Relaxed crystal structures

WO3 (P-1), relaxed in r2SCAN:
{"group": "P-1", "cell": {"a": 7.357, "b": 7.533, "c": 7.735, "alpha": 89.03, "beta": 89.32, "gamma": 89.34}, "sites": [["W", "2i", 0.2435, 0.0227, 0.2839], ["W", "2i", 0.2496, 0.5248, 0.2168], ["W", "2i", 0.2506, 0.5295, 0.7193], ["W", "2i", 0.2564, 0.0273, 0.7813], ["O", "2i", 0.0001, 0.0331, 0.7174], ["O", "2i", 0.0019, 0.4665, 0.7803], ["O", "2i", 0.2143, 0.7589, 0.769], ["O", "2i", 0.2155, 0.0343, 0.0051], ["O", "2i", 0.217, 0.2588, 0.2759], ["O", "2i", 0.2178, 0.5351, 0.4948], ["O", "2i", 0.2823, 0.4884, 0.9947], ["O", "2i", 0.2835, 0.2586, 0.7312], ["O", "2i", 0.2842, 0.9875, 0.5053], ["O", "2i", 0.2852, 0.7591, 0.2246], ["O", "2i", 0.4979, 0.4659, 0.2818], ["O", "2i", 0.4997, 0.033, 0.2155]]}

WO3 (P31m), no spin, relaxed in r2SCAN:
{"group": "P31m", "cell": {"a": 7.345, "c": 3.889}, "sites": [["W", "3c", 0.4729, 0, 0], ["O", "3c", 0.4899, 0, 0.4518], ["O", "6d", 0.207, 0.7812, 0.9466]]}

WO3 (P31m), relaxed in r2SCAN:
{"group": "P31m", "cell": {"a": 7.345, "c": 3.889}, "sites": [["W", "3c", 0.4729, 0, 0], ["O", "3c", 0.4899, 0, 0.4519], ["O", "6d", 0.207, 0.7811, 0.9467]]}

WO3 (P-421c), no spin, relaxed in r2SCAN:
{"group": "P-42_1c", "cell": {"a": 7.458, "c": 7.687}, "sites": [["W", "8e", 0.2379, 0.2351, 0.2827], ["O", "8e", -0.0036, 0.2172, 0.2826], ["O", "8e", 0.2849, -0.0033, 0.2757], ["O", "8e", 0.2779, 0.2773, 0.505]]}

WO3 (P21/c), no spin, relaxed in r2SCAN:
{"group": "P2_1/n", "cell": {"a": 7.43, "b": 7.429, "c": 7.719, "beta": 91.03}, "sites": [["W", "4e", 0.2631, 0.0071, 0.2849], ["W", "4e", 0.2413, -0.011, 0.7849], ["O", "4e", 0.0026, 0.0297, 0.221], ["O", "4e", -0.004, 0.462, 0.2215], ["O", "4e", 0.2806, 0.2503, 0.2873], ["O", "4e", 0.2129, 0.2493, 0.719], ["O", "4e", 0.2784, 0.0328, 0.0062], ["O", "4e", 0.2763, 0.4659, 0.9951]]}

WO3 (P21/c), relaxed in r2SCAN:
{"group": "P2_1/a", "cell": {"a": 7.333, "b": 5.407, "c": 5.448, "beta": 90.75}, "sites": [["W", "4e", 0.257, 0.3133, 0.2534], ["O", "4e", -0.0017, 0.3093, 0.2488], ["O", "4e", 0.2183, 0.0403, -0.0231], ["O", "4e", 0.2183, 0.0001, 0.4815]]}

WO3 (P212121), relaxed in r2SCAN:
{"group": "P2_12_12_1", "cell": {"a": 7.334, "b": 5.45, "c": 5.41}, "sites": [["W", "4a", 0.2571, 0.2532, 0.0632], ["O", "4a", -0.0017, 0.2539, 0.059], ["O", "4a", 0.2187, -0.0204, -0.212], ["O", "4a", 0.2181, 0.4839, -0.248]]}

WO3 (P2/c), relaxed in r2SCAN:
{"group": "P2/c", "cell": {"a": 7.322, "b": 5.37, "c": 5.489, "beta": 90.77}, "sites": [["W", "4g", 0.2501, 0.2468, 0.3138], ["O", "2e", 0, 0.3135, 0.25], ["O", "2f", 0.5, 0.1891, 0.25], ["O", "4g", 0.2172, 0.0172, 0.0009], ["O", "4g", 0.2829, 0.522, 0.0389]]}

WO3 (P21), relaxed in r2SCAN:
{"group": "P2_1", "cell": {"a": 19.583, "b": 7.332, "c": 7.682, "beta": 101.41}, "sites": [["W", "2a", 0.0132, 0.2539, 0.0379], ["W", "2a", 0.2133, 0.2568, 0.6409], ["W", "2a", 0.4133, 0.2575, 0.2379], ["W", "2a", 0.6132, 0.2576, 0.8351], ["W", "2a", 0.8134, 0.2568, 0.4323], ["W", "2a", 0.012, 0.25, 0.5404], ["W", "2a", 0.212, 0.2442, 0.1436], ["W", "2a", 0.412, 0.2434, 0.7405], ["W", "2a", 0.612, 0.2434, 0.3377], ["W", "2a", 0.8119, 0.2442, 0.9348], ["O", "2a", 0.0112, 0.0014, 0.9733], ["O", "2a", 0.2126, -0.0013, 0.6376], ["O", "2a", 0.4128, -0.0013, 0.235], ["O", "2a", 0.6128, -0.0013, 0.8321], ["O", "2a", 0.8127, -0.0013, 0.4291], ["O", "2a", 0.9873, 0.0007, 0.5213], ["O", "2a", 0.1887, 0.0022, 0.0676], ["O", "2a", 0.3888, 0.0022, 0.6646], ["O", "2a", 0.5889, 0.0022, 0.2618], ["O", "2a", 0.7886, 0.0023, 0.8589], ["O", "2a", 0.1037, 0.2828, 0.0503], ["O", "2a", 0.3036, 0.2826, 0.6476], ["O", "2a", 0.5036, 0.2827, 0.2448], ["O", "2a", 0.7036, 0.2829, 0.8419], ["O", "2a", 0.9037, 0.2828, 0.4394], ["O", "2a", 0.1033, 0.2199, 0.5868], ["O", "2a", 0.3035, 0.2185, 0.1841], ["O", "2a", 0.5035, 0.2187, 0.7812], ["O", "2a", 0.7035, 0.219, 0.3783], ["O", "2a", 0.9034, 0.218, 0.9754], ["O", "2a", 0.0117, 0.2189, 0.2647], ["O", "2a", 0.2117, 0.2813, 0.8689], ["O", "2a", 0.4117, 0.2816, 0.466], ["O", "2a", 0.6117, 0.2816, 0.0631], ["O", "2a", 0.8118, 0.2814, 0.6602], ["O", "2a", 0.997, 0.283, 0.7577], ["O", "2a", 0.197, 0.219, 0.362], ["O", "2a", 0.3971, 0.2187, 0.9591], ["O", "2a", 0.5971, 0.2187, 0.5563], ["O", "2a", 0.7971, 0.219, 0.1535]]}
